Relaxed structures: P-3m1 CaZn2As2(0001) on R-3c Al2O3(0001)

4 cells of CaZn2As2(0001) on 3 of Al2O3(0001), with [2-1-10] along [10-10]; the film is strained by −0.5% and −0.5% in the plane and +0.4% along its normal. The learned potential PET-MAD placed the film on the substrate, for up to three pairs of terminations. DFT then relaxed up to 6 Å on each side of the interface, with the rest of the substrate held and the rest of the film rigid, and the same atoms of each slab alone.

The strained slab of P-3m1 CaZn2As2(0001) alone (32 As, 16 Ca and 32 Zn atoms), relaxed in r2SCAN+rVV10:
80
Lattice="0 8.2256 0 -7.1236 -4.1128 0 0 0 40.32" pbc="T T F"
Zn -5.937 -2.044 7.36
Zn -2.375 0.014 7.36
Zn -5.936 2.069 7.36
Zn -2.376 4.126 7.36
As -4.75 0.012 7.735
As -1.189 2.069 7.736
As -4.751 4.125 7.737
As -1.19 6.18 7.736
Ca -3.562 -2.042 9.687
Ca 0 0.014 9.684
Ca -3.562 2.07 9.686
Ca 0 4.126 9.685
As -5.934 -2.045 11.492
As -2.372 0.012 11.492
As -5.934 2.068 11.492
As -2.372 4.124 11.492
Zn -4.746 0.01 12.262
Zn -1.184 2.067 12.262
Zn -4.746 4.123 12.262
Zn -1.184 6.179 12.262
Zn -5.929 -2.046 14.076
Zn -2.367 0.011 14.076
Zn -5.929 2.067 14.076
Zn -2.367 4.124 14.076
As -4.742 0.011 14.855
As -1.18 2.067 14.855
As -4.742 4.124 14.855
As -1.18 6.18 14.855
Ca -7.117 -4.102 16.665
Ca -3.556 -2.045 16.665
Ca -7.117 0.011 16.665
Ca -3.556 2.067 16.665
As -5.932 -2.044 18.477
As -2.37 0.012 18.477
As -5.932 2.069 18.477
As -2.37 4.125 18.477
Zn -4.746 0.01 19.252
Zn -1.184 2.067 19.252
Zn -4.746 4.123 19.252
Zn -1.184 6.179 19.252
Zn -5.929 -2.046 21.066
Zn -2.367 0.011 21.066
Zn -5.929 2.067 21.066
Zn -2.367 4.124 21.066
As -4.742 0.011 21.844
As -1.18 2.067 21.844
As -4.742 4.124 21.844
As -1.18 6.18 21.844
Ca -7.117 -4.102 23.654
Ca -3.556 -2.045 23.654
Ca -7.117 0.011 23.654
Ca -3.556 2.067 23.654
As -5.932 -2.044 25.466
As -2.37 0.012 25.466
As -5.932 2.069 25.466
As -2.37 4.125 25.466
Zn -4.746 0.01 26.241
Zn -1.184 2.067 26.241
Zn -4.746 4.123 26.241
Zn -1.184 6.179 26.241
Zn -5.929 -2.046 28.055
Zn -2.367 0.011 28.055
Zn -5.929 2.067 28.055
Zn -2.367 4.124 28.055
As -4.741 0.011 28.829
As -1.179 2.067 28.829
As -4.741 4.123 28.829
As -1.179 6.18 28.829
Ca -7.114 -4.099 30.635
Ca -3.552 -2.043 30.635
Ca -7.114 0.014 30.635
Ca -3.552 2.07 30.635
As -5.931 -2.046 32.579
As -2.369 0.01 32.579
As -5.931 2.067 32.579
As -2.369 4.123 32.579
Zn -4.742 0.01 32.96
Zn -1.181 2.067 32.96
Zn -4.742 4.123 32.96
Zn -1.181 6.179 32.96
